Relaxed point defects in HgCdTe2 (P-4m2)

Each is one defect in a periodic cell, named by the atoms that it adds and removes. Nearby atoms may have rearranged, and its site needn't be the most stable one. Unless it was free, the lattice is the bulk crystal's, which may come from another functional.

One interstitial Mg atom (Cd16Hg16MgTe32), relaxed in r2SCAN with the lattice free:
65
Lattice="-9.3472 -9.3472 0 -9.3472 9.3472 0 28.0415 0 -13.1933" pbc="T T T"
Hg 14 -4.657 -13.149
Hg 18.684 0.002 -13.149
Hg 23.347 0.002 -13.149
Hg 18.684 4.69 -13.149
Te 9.296 2.346 -11.589
Te 14.041 2.346 -11.589
Te 13.993 -7.001 -11.527
Te 18.663 -2.369 -11.541
Te 9.316 -2.286 -11.541
Te 14.021 -2.286 -11.541
Te 18.691 2.346 -11.527
Te 14.021 6.978 -11.541
Cd 11.668 2.346 -10.083
Cd 11.668 -2.417 -9.99
Cd 11.668 7.108 -9.99
Cd 11.668 -7.001 -9.886
Cd 6.995 -2.328 -9.897
Cd 16.342 -2.328 -9.897
Cd 6.995 2.346 -9.933
Cd 16.342 2.346 -9.933
Te 7.041 -4.675 -8.295
Te 11.668 -4.655 -8.26
Te 2.321 0 -8.26
Te 6.949 0.019 -8.295
Te 16.388 0.019 -8.295
Te 11.668 0.058 -8.266
Te 11.668 4.634 -8.266
Te 6.949 4.673 -8.295
Hg 9.34 -4.673 -6.604
Hg 4.786 -4.536 -6.604
Hg 9.204 -0.119 -6.604
Hg -0.007 0.018 -6.604
Hg 4.649 0.018 -6.604
Mg 11.668 2.346 -6.604
Hg 4.649 4.674 -6.604
Hg 9.204 4.811 -6.604
Hg 4.786 9.228 -6.604
Te 0.033 -7.001 -4.942
Te -4.699 -2.374 -4.913
Te -0.005 -2.282 -4.913
Te 4.648 -2.282 -4.913
Te -4.738 2.346 -4.942
Te -0.025 2.346 -4.948
Te 4.668 2.346 -4.948
Te -0.005 6.973 -4.913
Cd -7.026 -2.328 -3.275
Cd -2.352 -2.328 -3.311
Cd 2.321 -2.328 -3.275
Cd 2.321 2.346 -3.322
Cd -2.352 7.019 -3.311
Cd -2.441 -7.001 -3.218
Cd -2.263 2.346 -3.218
Cd -7.026 2.346 -3.125
Te -7.026 -4.676 -1.681
Te -2.311 -4.649 -1.667
Te -11.658 -0.007 -1.667
Te -2.394 -0.007 -1.667
Te 2.321 0.021 -1.681
Te -2.394 4.698 -1.667
Te -7.026 -0.026 -1.619
Te -7.026 4.718 -1.619
Hg -9.37 -4.67 -0.059
Hg -4.682 -4.67 -0.059
Hg -14.029 0.014 -0.059
Hg -0.023 0.014 -0.059
